Relaxed structures from a DFT study of gaseous SiMe; name: methylsilicon

They can include metastable forms and fragments. An ion may have rearranged or come apart. Learned potentials proposed many of the starting structures.

The neutral form of SiMe (1 C, 3 H and 1 Si atoms, doublet), relaxed in ωB97X-D3(BJ):
5
pbc="F F F"
Si -0.61 0.121 -1.632
C 0.06 0.032 0.132
H -0.493 0.634 0.86
H 1.131 0.236 0.224
H -0.088 -1.024 0.416

The cation of SiMe (1 C, 3 H and 1 Si atoms, charge +1, singlet), relaxed in ωB97X-D3(BJ):
5
pbc="F F F"
Si -0.583 0.161 -1.566
C 0.044 -0.012 0.118
H -0.493 0.659 0.807
H 1.115 0.236 0.163
H -0.084 -1.045 0.477

The anion of SiMe (1 C, 3 H and 1 Si atoms, charge -1, triplet), relaxed in ωB97X-D3(BJ):
5
pbc="F F F"
Si -0.617 0.191 -1.702
C 0.052 -0.016 0.143
H -0.484 0.641 0.841
H 1.119 0.23 0.215
H -0.071 -1.046 0.503
